Relaxed structures from a DFT study of TiBr4 adsorbed on hydroxylated anatase TiO2(001), with 4.7 terminal OH per nm²

They can include metastable forms and reference structures, such as a clean host or a free molecule. Learned potentials proposed many of the starting structures, and made any amorphous part.

A slab (Br4H12O78Ti37), relaxed in r2SCAN+rVV10 with the first 63 atoms held:
131
Lattice="11.3252 0 0 0 11.3252 0 0 0 33" pbc="T T F"
H 8.209 0.358 5
H 1.219 0.565 5.51
H 5.074 3.08 5.616
O 7.602 0.597 5.709
H 11.316 2.146 5.725
O 0.296 0.587 5.818
O 3.492 0.589 5.821
H 3.692 1.567 5.768
H 7.426 2.144 5.76
O 11.254 3.138 5.788
O 4.137 3.077 5.883
O 7.269 3.125 5.881
O 0.017 5.879 6.621
O 3.733 5.895 6.627
O 7.56 5.909 6.598
O 11.28 9.149 6.622
O 3.805 9.166 6.598
O 7.571 9.197 6.658
Ti 11.31 4.165 7.205
Ti 3.755 10.856 7.22
Ti 7.536 10.867 7.233
Ti 3.772 4.221 7.28
Ti 7.527 4.213 7.252
Ti 11.322 10.812 7.269
Ti -0.001 7.499 7.414
Ti 3.772 7.538 7.405
Ti 7.549 7.511 7.417
O 9.453 11.131 7.65
O 5.666 11.151 7.643
O 1.909 3.917 7.657
O 9.411 4.004 7.693
O 5.644 4.198 7.778
O 5.663 7.532 7.775
O 9.434 7.519 7.785
O 1.884 7.566 7.78
O 1.871 10.9 7.752
O 3.765 3.738 9.233
O 7.541 3.722 9.218
O 11.323 3.737 9.187
O 7.551 11.246 9.197
O 11.315 11.25 9.237
O 3.781 11.277 9.204
O 3.774 7.502 9.328
O 7.546 7.479 9.333
O 11.324 7.494 9.337
Ti 1.874 3.714 9.639
Ti 9.431 3.734 9.633
Ti 5.655 11.305 9.639
Ti 9.438 11.298 9.65
Ti 5.659 3.75 9.663
Ti 1.887 7.501 9.727
Ti 5.658 7.518 9.728
Ti 9.437 7.51 9.728
Ti 1.89 11.271 9.658
O 1.877 1.839 10.058
O 5.665 1.846 10.059
O 9.434 1.844 10.06
O 1.883 5.615 10.093
O 5.657 5.631 10.125
O 9.435 5.617 10.103
O 1.894 9.389 10.119
O 5.66 9.404 10.093
O 9.427 9.398 10.096
O 5.659 11.279 11.604
O 1.901 3.74 11.662
O 5.665 3.73 11.695
O 9.38 3.746 11.661
O 1.911 7.497 11.675
O 5.652 7.523 11.699
O 9.413 7.502 11.675
O 1.86 11.285 11.663
O 9.466 11.287 11.658
Ti 1.874 9.414 12.045
Ti 5.672 9.416 12.042
Ti 9.47 9.414 12.044
Ti 5.656 1.825 12.079
Ti 1.862 1.862 12.101
Ti 9.447 1.88 12.086
Ti 1.926 5.61 12.093
Ti 5.648 5.591 12.119
Ti 9.36 5.61 12.093
O 11.307 1.913 12.436
O 0.008 9.333 12.446
O 3.777 9.445 12.448
O 7.571 9.421 12.449
O 3.775 1.836 12.504
O 7.546 1.79 12.486
O 11.306 5.603 12.523
O 3.763 5.621 12.55
O 7.524 5.637 12.563
O 5.67 1.435 13.976
O 1.891 1.724 14.04
O 9.48 9.22 14.02
O 1.876 9.283 13.993
O 5.672 9.448 13.999
O 9.392 1.895 14.073
O 5.624 5.799 14.09
O 9.434 5.848 14.066
O 1.864 5.926 14.062
Ti 11.294 5.703 14.393
Ti 3.783 9.426 14.353
Ti 7.577 9.383 14.355
Ti 0.022 9.456 14.404
Ti 3.773 1.431 14.472
Ti 7.555 1.414 14.453
Ti 11.303 1.698 14.511
Ti 3.766 6.086 14.539
O 11.206 11.215 14.505
Ti 7.513 6.051 14.569
O 0.175 3.836 14.7
O 3.802 7.748 15.13
O 3.699 11.057 15.111
O 7.687 11.06 15.07
O 7.49 7.752 15.152
O 0.008 7.531 15.3
H 0.365 3.731 15.651
O 4.022 2.512 15.854
O 7.159 2.501 15.889
H 3.849 3.481 16.017
H 7.489 4.04 16.047
O 3.652 5.047 16.048
O 7.548 5.036 15.991
H 6.218 2.485 16.142
O 0.048 1.886 16.324
H 0.097 1.144 16.938
H 3.281 5.444 16.854
Br 0.898 9.934 16.961
Ti 0.031 7.566 17.126
Br 10.644 5.217 17.171
Br 9.363 8.325 18.136
Br 2.039 7 18.351

A slab (Br4H12O78Ti37), relaxed in r2SCAN+rVV10 with the first 63 atoms held:
131
Lattice="11.3252 0 0 0 11.3252 0 0 0 33" pbc="T T F"
H 8.209 0.358 5
H 1.219 0.565 5.51
H 5.074 3.08 5.616
O 7.602 0.597 5.709
H 11.316 2.146 5.725
O 0.296 0.587 5.818
O 3.492 0.589 5.821
H 3.692 1.567 5.768
H 7.426 2.144 5.76
O 11.254 3.138 5.788
O 4.137 3.077 5.883
O 7.269 3.125 5.881
O 0.017 5.879 6.621
O 3.733 5.895 6.627
O 7.56 5.909 6.598
O 11.28 9.149 6.622
O 3.805 9.166 6.598
O 7.571 9.197 6.658
Ti 11.31 4.165 7.205
Ti 3.755 10.856 7.22
Ti 7.536 10.867 7.233
Ti 3.772 4.221 7.28
Ti 7.527 4.213 7.252
Ti 11.322 10.812 7.269
Ti -0.001 7.499 7.414
Ti 3.772 7.538 7.405
Ti 7.549 7.511 7.417
O 9.453 11.131 7.65
O 5.666 11.151 7.643
O 1.909 3.917 7.657
O 9.411 4.004 7.693
O 5.644 4.198 7.778
O 5.663 7.532 7.775
O 9.434 7.519 7.785
O 1.884 7.566 7.78
O 1.871 10.9 7.752
O 3.765 3.738 9.233
O 7.541 3.722 9.218
O 11.323 3.737 9.187
O 7.551 11.246 9.197
O 11.315 11.25 9.237
O 3.781 11.277 9.204
O 3.774 7.502 9.328
O 7.546 7.479 9.333
O 11.324 7.494 9.337
Ti 1.874 3.714 9.639
Ti 9.431 3.734 9.633
Ti 5.655 11.305 9.639
Ti 9.438 11.298 9.65
Ti 5.659 3.75 9.663
Ti 1.887 7.501 9.727
Ti 5.658 7.518 9.728
Ti 9.437 7.51 9.728
Ti 1.89 11.271 9.658
O 1.877 1.839 10.058
O 5.665 1.846 10.059
O 9.434 1.844 10.06
O 1.883 5.615 10.093
O 5.657 5.631 10.125
O 9.435 5.617 10.103
O 1.894 9.389 10.119
O 5.66 9.404 10.093
O 9.427 9.398 10.096
O 5.644 11.277 11.603
O 1.923 3.741 11.652
O 5.665 3.73 11.695
O 9.396 3.747 11.669
O 1.907 7.494 11.68
O 5.653 7.522 11.699
O 9.406 7.505 11.668
O 1.844 11.284 11.675
O 9.459 11.289 11.653
Ti 5.643 9.415 12.044
Ti 9.437 9.419 12.037
Ti 5.652 1.821 12.078
Ti 1.866 1.867 12.098
Ti 9.449 1.878 12.095
Ti 1.956 5.604 12.083
Ti 5.677 5.588 12.112
Ti 9.384 5.618 12.097
Ti 1.835 9.408 12.055
O 11.316 1.927 12.438
O 11.304 9.322 12.444
O 7.536 9.423 12.443
O 3.772 1.82 12.502
O 7.541 1.802 12.487
O 0.018 5.605 12.521
O 3.794 5.636 12.536
O 3.739 9.438 12.457
O 7.549 5.629 12.562
O 5.663 1.417 13.971
O 9.469 5.945 14.046
O 1.827 9.236 14.036
O 9.439 9.257 13.985
O 5.638 9.446 14
O 9.399 1.786 14.064
O 1.901 1.863 14.056
O 1.903 5.828 14.071
O 5.665 5.78 14.093
Ti 7.551 1.392 14.449
Ti 0.022 5.713 14.384
Ti 3.736 9.41 14.353
Ti 7.532 9.38 14.358
Ti 11.284 9.46 14.41
Ti 3.775 1.43 14.483
Ti 0.011 1.71 14.513
Ti 3.823 6.063 14.522
O 0.05 11.224 14.468
Ti 7.567 6.057 14.565
O 11.164 3.86 14.747
O 3.806 7.73 15.109
O 7.638 11.044 15.09
O 3.635 11.055 15.097
O 7.496 7.757 15.167
O 0.003 7.503 15.322
H 11.046 3.759 15.711
O 4.078 2.467 15.888
O 7.176 2.497 15.874
H 3.958 3.457 15.991
H 7.554 4.017 16.019
O 3.764 5.001 16.015
O 7.671 5.009 15.96
H 6.239 2.476 16.146
O 11.316 1.872 16.327
H 3.029 5.168 16.633
H 11.324 1.135 16.949
Br 10.506 9.953 16.956
Ti 0.016 7.58 17.156
Br 0.772 5.196 17.277
Br 2.037 8.339 18.137
Br 9.398 7.019 18.371

A slab (Br4H12O78Ti37), relaxed in r2SCAN+rVV10 with the first 63 atoms held:
131
Lattice="11.3252 0 0 0 11.3252 0 0 0 33" pbc="T T F"
H 8.209 0.358 5
H 1.219 0.565 5.51
H 5.074 3.08 5.616
O 7.602 0.597 5.709
H 11.316 2.146 5.725
O 0.296 0.587 5.818
O 3.492 0.589 5.821
H 3.692 1.567 5.768
H 7.426 2.144 5.76
O 11.254 3.138 5.788
O 4.137 3.077 5.883
O 7.269 3.125 5.881
O 0.017 5.879 6.621
O 3.733 5.895 6.627
O 7.56 5.909 6.598
O 11.28 9.149 6.622
O 3.805 9.166 6.598
O 7.571 9.197 6.658
Ti 11.31 4.165 7.205
Ti 3.755 10.856 7.22
Ti 7.536 10.867 7.233
Ti 3.772 4.221 7.28
Ti 7.527 4.213 7.252
Ti 11.322 10.812 7.269
Ti -0.001 7.499 7.414
Ti 3.772 7.538 7.405
Ti 7.549 7.511 7.417
O 9.453 11.131 7.65
O 5.666 11.151 7.643
O 1.909 3.917 7.657
O 9.411 4.004 7.693
O 5.644 4.198 7.778
O 5.663 7.532 7.775
O 9.434 7.519 7.785
O 1.884 7.566 7.78
O 1.871 10.9 7.752
O 3.765 3.738 9.233
O 7.541 3.722 9.218
O 11.323 3.737 9.187
O 7.551 11.246 9.197
O 11.315 11.25 9.237
O 3.781 11.277 9.204
O 3.774 7.502 9.328
O 7.546 7.479 9.333
O 11.324 7.494 9.337
Ti 1.874 3.714 9.639
Ti 9.431 3.734 9.633
Ti 5.655 11.305 9.639
Ti 9.438 11.298 9.65
Ti 5.659 3.75 9.663
Ti 1.887 7.501 9.727
Ti 5.658 7.518 9.728
Ti 9.437 7.51 9.728
Ti 1.89 11.271 9.658
O 1.877 1.839 10.058
O 5.665 1.846 10.059
O 9.434 1.844 10.06
O 1.883 5.615 10.093
O 5.657 5.631 10.125
O 9.435 5.617 10.103
O 1.894 9.389 10.119
O 5.66 9.404 10.093
O 9.427 9.398 10.096
O 5.609 11.296 11.601
O 9.486 11.296 11.62
O 1.878 3.721 11.673
O 5.637 3.707 11.686
O 9.464 3.707 11.658
O 1.876 7.52 11.67
O 5.673 7.528 11.711
O 9.396 7.514 11.71
O 1.885 11.289 11.657
Ti 5.67 9.415 12.041
Ti 9.383 9.414 12.042
Ti 5.631 1.823 12.073
Ti 9.496 1.849 12.056
Ti 1.901 1.861 12.089
Ti 1.869 5.62 12.096
Ti 5.671 5.588 12.12
Ti 9.401 5.581 12.111
Ti 1.875 9.407 12.053
O 11.295 9.376 12.45
O 7.532 9.518 12.425
O 0.02 1.803 12.52
O 3.778 1.826 12.534
O 7.582 1.762 12.473
O 7.537 5.556 12.456
O 11.312 5.633 12.526
O 3.76 5.652 12.511
O 3.765 9.414 12.457
O 5.705 1.506 14.011
O 1.878 6.027 13.995
O 1.864 9.401 14.014
O 5.674 9.581 14
O 9.381 9.572 14.017
O 1.896 1.725 14.075
O 9.449 1.749 14.062
O 9.441 5.562 14.091
O 5.602 5.674 14.113
Ti 11.289 9.404 14.338
Ti 7.591 1.764 14.371
O 7.569 7.579 14.4
Ti 7.519 9.331 14.408
Ti 3.765 9.458 14.365
Ti 0.055 1.442 14.509
Ti 3.803 1.446 14.525
O 7.195 3.634 14.543
Ti 11.316 6.04 14.501
Ti 3.764 6.105 14.47
Ti 7.574 5.758 14.553
H 6.285 3.67 14.879
O 3.856 7.787 15.084
O 11.182 7.753 15.072
O 0.003 11.105 15.079
O 3.722 11.086 15.173
O 7.583 11.319 15.296
O 3.979 2.579 15.849
O 0.293 5.031 15.931
O 3.387 5.039 15.935
O -0.001 2.483 16.024
H 3.756 3.553 15.97
H 0.181 4.042 16.027
H 2.449 5.066 16.2
O 7.567 5.651 16.339
H 10.624 2.281 16.666
H 7.595 4.923 16.969
Br 7.075 8.837 16.985
Br 8.174 2.411 17.074
Ti 7.611 11.256 17.128
Br 9.682 10.806 18.199
Br 5.642 0.395 18.335

A slab (Br4H12O78Ti37), relaxed in r2SCAN+rVV10 with the first 63 atoms held:
131
Lattice="11.3252 0 0 0 11.3252 0 0 0 33" pbc="T T F"
H 8.209 0.358 5
H 1.219 0.565 5.51
H 5.074 3.08 5.616
O 7.602 0.597 5.709
H 11.316 2.146 5.725
O 0.296 0.587 5.818
O 3.492 0.589 5.821
H 3.692 1.567 5.768
H 7.426 2.144 5.76
O 11.254 3.138 5.788
O 4.137 3.077 5.883
O 7.269 3.125 5.881
O 0.017 5.879 6.621
O 3.733 5.895 6.627
O 7.56 5.909 6.598
O 11.28 9.149 6.622
O 3.805 9.166 6.598
O 7.571 9.197 6.658
Ti 11.31 4.165 7.205
Ti 3.755 10.856 7.22
Ti 7.536 10.867 7.233
Ti 3.772 4.221 7.28
Ti 7.527 4.213 7.252
Ti 11.322 10.812 7.269
Ti -0.001 7.499 7.414
Ti 3.772 7.538 7.405
Ti 7.549 7.511 7.417
O 9.453 11.131 7.65
O 5.666 11.151 7.643
O 1.909 3.917 7.657
O 9.411 4.004 7.693
O 5.644 4.198 7.778
O 5.663 7.532 7.775
O 9.434 7.519 7.785
O 1.884 7.566 7.78
O 1.871 10.9 7.752
O 3.765 3.738 9.233
O 7.541 3.722 9.218
O 11.323 3.737 9.187
O 7.551 11.246 9.197
O 11.315 11.25 9.237
O 3.781 11.277 9.204
O 3.774 7.502 9.328
O 7.546 7.479 9.333
O 11.324 7.494 9.337
Ti 1.874 3.714 9.639
Ti 9.431 3.734 9.633
Ti 5.655 11.305 9.639
Ti 9.438 11.298 9.65
Ti 5.659 3.75 9.663
Ti 1.887 7.501 9.727
Ti 5.658 7.518 9.728
Ti 9.437 7.51 9.728
Ti 1.89 11.271 9.658
O 1.877 1.839 10.058
O 5.665 1.846 10.059
O 9.434 1.844 10.06
O 1.883 5.615 10.093
O 5.657 5.631 10.125
O 9.435 5.617 10.103
O 1.894 9.389 10.119
O 5.66 9.404 10.093
O 9.427 9.398 10.096
O 5.66 11.288 11.625
O 9.426 11.3 11.641
O 1.888 3.721 11.658
O 5.67 3.727 11.684
O 9.417 3.73 11.654
O 1.857 7.498 11.701
O 5.653 7.52 11.698
O 9.465 7.506 11.692
O 1.897 11.293 11.651
Ti 9.364 1.869 12.039
Ti 1.966 1.842 12.061
Ti 5.664 1.842 12.069
Ti 1.884 5.599 12.11
Ti 5.664 5.605 12.116
Ti 9.423 5.612 12.103
Ti 1.824 9.402 12.076
Ti 5.657 9.413 12.063
Ti 9.494 9.415 12.061
O 11.307 1.812 12.428
O 3.794 1.812 12.484
O 7.547 1.786 12.478
O 3.762 5.64 12.527
O 7.552 5.641 12.538
O 11.32 5.608 12.543
O 3.757 9.414 12.467
O 7.559 9.391 12.451
O 11.323 9.454 12.516
O 5.68 1.666 14.017
O 1.908 1.799 14.024
O 1.853 9.416 14.005
O 5.661 9.432 14.008
O 9.464 9.373 13.977
O 9.399 1.943 14.069
O 1.874 5.692 14.103
O 5.649 5.726 14.072
O 9.451 5.712 14.078
Ti 11.299 1.769 14.256
Ti 7.573 9.378 14.349
Ti 3.743 9.415 14.363
Ti 3.793 1.461 14.512
Ti 7.543 1.465 14.493
Ti 11.296 5.785 14.522
Ti 3.788 6.018 14.508
Ti 7.537 5.994 14.549
Ti 11.315 9.568 14.601
O 11.286 0.041 14.824
O 0.199 3.642 14.928
O 3.775 7.693 15.042
O 7.581 11.117 15.016
O 0.06 7.566 15.136
O 7.511 7.709 15.059
O 3.78 11.094 15.077
H 1.136 3.672 15.178
O 7.359 2.448 16.046
O 3.871 2.451 15.967
O 3.78 4.986 16.027
O 7.577 5.022 16.008
H 3.873 3.448 16.082
H 7.536 4.033 16.111
O 11.032 5.663 16.48
H 6.574 2.269 16.581
H 3.351 5.393 16.809
Br 9.723 9.424 16.869
H 10.9 4.883 17.026
Br 1.594 9.536 16.952
Ti 0.076 7.465 17.158
Br 2.072 6.52 18.272
Br 10.057 6.972 19.077

A slab (Br4H12O78Ti37), relaxed in r2SCAN+rVV10 with the first 63 atoms held:
131
Lattice="11.3252 0 0 0 11.3252 0 0 0 33" pbc="T T F"
H 8.209 0.358 5
H 1.219 0.565 5.51
H 5.074 3.08 5.616
O 7.602 0.597 5.709
H 11.316 2.146 5.725
O 0.296 0.587 5.818
O 3.492 0.589 5.821
H 3.692 1.567 5.768
H 7.426 2.144 5.76
O 11.254 3.138 5.788
O 4.137 3.077 5.883
O 7.269 3.125 5.881
O 0.017 5.879 6.621
O 3.733 5.895 6.627
O 7.56 5.909 6.598
O 11.28 9.149 6.622
O 3.805 9.166 6.598
O 7.571 9.197 6.658
Ti 11.31 4.165 7.205
Ti 3.755 10.856 7.22
Ti 7.536 10.867 7.233
Ti 3.772 4.221 7.28
Ti 7.527 4.213 7.252
Ti 11.322 10.812 7.269
Ti -0.001 7.499 7.414
Ti 3.772 7.538 7.405
Ti 7.549 7.511 7.417
O 9.453 11.131 7.65
O 5.666 11.151 7.643
O 1.909 3.917 7.657
O 9.411 4.004 7.693
O 5.644 4.198 7.778
O 5.663 7.532 7.775
O 9.434 7.519 7.785
O 1.884 7.566 7.78
O 1.871 10.9 7.752
O 3.765 3.738 9.233
O 7.541 3.722 9.218
O 11.323 3.737 9.187
O 7.551 11.246 9.197
O 11.315 11.25 9.237
O 3.781 11.277 9.204
O 3.774 7.502 9.328
O 7.546 7.479 9.333
O 11.324 7.494 9.337
Ti 1.874 3.714 9.639
Ti 9.431 3.734 9.633
Ti 5.655 11.305 9.639
Ti 9.438 11.298 9.65
Ti 5.659 3.75 9.663
Ti 1.887 7.501 9.727
Ti 5.658 7.518 9.728
Ti 9.437 7.51 9.728
Ti 1.89 11.271 9.658
O 1.877 1.839 10.058
O 5.665 1.846 10.059
O 9.434 1.844 10.06
O 1.883 5.615 10.093
O 5.657 5.631 10.125
O 9.435 5.617 10.103
O 1.894 9.389 10.119
O 5.66 9.404 10.093
O 9.427 9.398 10.096
O 5.642 11.287 11.605
O 9.44 11.296 11.639
O 1.875 3.72 11.672
O 5.667 3.721 11.694
O 9.427 3.724 11.678
O 1.883 7.512 11.674
O 5.662 7.518 11.7
O 9.426 7.508 11.686
O 1.886 11.294 11.654
Ti 1.885 9.412 12.04
Ti 5.655 9.409 12.032
Ti 9.426 9.414 12.028
Ti 5.653 1.827 12.082
Ti 1.888 1.858 12.105
Ti 9.429 1.867 12.096
Ti 1.881 5.609 12.096
Ti 5.668 5.587 12.125
Ti 9.432 5.602 12.127
O 3.768 9.409 12.438
O 7.542 9.418 12.425
O 11.32 9.387 12.426
O 3.765 1.844 12.534
O 7.551 1.809 12.508
O 11.315 1.815 12.544
O 3.779 5.62 12.527
O 11.322 5.593 12.538
O 7.541 5.616 12.576
O 5.669 1.429 13.977
O 1.897 6.011 13.993
O 1.877 9.446 13.995
O 9.43 9.406 13.973
O 5.658 9.478 13.982
O 1.884 1.692 14.085
O 9.412 1.72 14.093
O 5.631 5.78 14.117
O 9.452 5.875 14.068
Ti 7.543 9.406 14.348
Ti 11.315 9.406 14.338
Ti 3.77 9.434 14.358
Ti 0.001 1.44 14.508
Ti 3.789 1.415 14.517
Ti 7.543 1.389 14.478
Ti 0.012 6.085 14.508
Ti 3.772 6.097 14.483
Ti 7.555 6.053 14.559
O 0.003 7.789 15.128
O 3.799 7.778 15.113
O 7.513 7.771 15.122
O 7.6 11.054 15.143
O 11.265 11.1 15.091
O 3.736 11.06 15.173
O 4.073 2.496 15.896
O 7.179 2.515 15.889
O 0.231 5.038 15.917
O 3.429 4.976 15.911
O 0.001 2.497 16.02
H 3.855 3.472 15.969
H 0.111 4.05 16.02
O 7.621 5.059 16.004
H 6.236 2.517 16.142
H 7.545 4.069 16.055
H 2.497 4.986 16.19
H 10.835 2.18 16.794
Br 9.477 8.743 17.71
Br 1.375 10.731 18.111
Br 9.281 1.132 18.361
Ti 10.498 10.505 18.807
Br 10.452 10.105 21.088
